Relaxed structures: I4/mcm Zr2Si(001) on R-3m PdCoO2(0001)

3 cells of Zr2Si(001) on 20 of PdCoO2(0001), with [110] along [10-10]; the film is strained by +4.2% and +0.3% in the plane and −1.2% along its normal. The learned potential PET-MAD placed the film on the substrate, for up to three pairs of terminations. DFT then relaxed up to 6 Å on each side of the interface, with the rest of the substrate held and the rest of the film rigid, and the same atoms of each slab alone.

The strained slab of I4/mcm Zr2Si(001) alone (30 Si and 60 Zr atoms), relaxed in r2SCAN+rVV10:
90
Lattice="0 9.7584 0 -14.0851 -4.8792 0 0 0 25.92" pbc="T T F"
Si -8.787 -2.119 6.645
Si -13.482 2.76 6.645
Si -4.092 2.761 6.645
Zr -11.109 -1.231 7.813
Zr -7.982 0.281 7.812
Zr -4.899 0.362 7.812
Zr -11.162 1.873 7.813
Zr -1.772 1.873 7.813
Zr -6.414 3.648 7.812
Zr -12.677 5.16 7.812
Zr -9.594 5.241 7.812
Zr -3.287 5.16 7.812
Zr -0.204 5.241 7.812
Zr -6.467 6.752 7.813
Zr -1.719 8.527 7.813
Si -13.483 -2.119 8.962
Si -8.788 2.761 8.963
Si -4.093 7.64 8.962
Si -8.788 -2.118 9.066
Si -13.483 2.761 9.066
Si -4.093 2.761 9.066
Zr -11.139 -3.032 10.31
Zr -6.437 -1.205 10.31
Zr -12.644 0.32 10.321
Zr -9.627 0.323 10.321
Zr -3.254 0.32 10.321
Zr -0.236 0.323 10.321
Zr -6.444 1.847 10.31
Zr -11.132 3.674 10.31
Zr -1.742 3.674 10.31
Zr -7.949 5.199 10.321
Zr -4.931 5.202 10.321
Zr -1.749 6.726 10.31
Si -13.483 -2.119 11.656
Si -8.788 -2.118 11.669
Si -13.483 2.761 11.669
Si -8.788 2.76 11.656
Si -4.093 2.761 11.669
Si -4.093 7.64 11.656
Zr -11.132 -1.2 12.959
Zr -7.947 0.325 12.961
Zr -4.933 0.316 12.961
Zr -11.139 1.842 12.958
Zr -1.749 1.842 12.958
Zr -6.437 3.679 12.959
Zr -12.642 5.205 12.961
Zr -9.628 5.196 12.961
Zr -3.252 5.205 12.961
Zr -0.238 5.196 12.961
Zr -6.444 6.721 12.958
Zr -1.742 8.559 12.959
Si -8.787 -2.118 14.236
Si -13.482 2.761 14.236
Si -4.092 2.761 14.236
Si -13.482 -2.119 14.291
Si -8.787 2.76 14.291
Si -4.092 7.639 14.291
Zr -11.14 -3.034 15.593
Zr -6.434 -1.204 15.592
Zr -12.636 0.317 15.598
Zr -9.636 0.327 15.6
Zr -3.245 0.317 15.598
Zr -0.246 0.327 15.6
Zr -6.445 1.845 15.593
Zr -11.129 3.675 15.592
Zr -1.739 3.675 15.592
Zr -7.94 5.196 15.598
Zr -4.941 5.207 15.6
Zr -1.75 6.725 15.593
Si -8.789 -2.116 16.825
Si -13.485 2.763 16.825
Si -4.094 2.763 16.825
Si -13.482 -2.119 16.925
Si -8.787 2.76 16.925
Si -4.092 7.64 16.925
Zr -11.103 -1.249 18.108
Zr -7.982 0.267 18.101
Zr -4.902 0.373 18.1
Zr -11.171 1.889 18.103
Zr -1.781 1.889 18.103
Zr -6.407 3.63 18.108
Zr -12.677 5.146 18.101
Zr -3.287 5.146 18.101
Zr -9.597 5.252 18.1
Zr -0.207 5.252 18.1
Zr -6.476 6.769 18.103
Zr -1.712 8.509 18.108
Si -8.789 -2.12 19.267
Si -13.484 2.76 19.267
Si -4.094 2.76 19.267
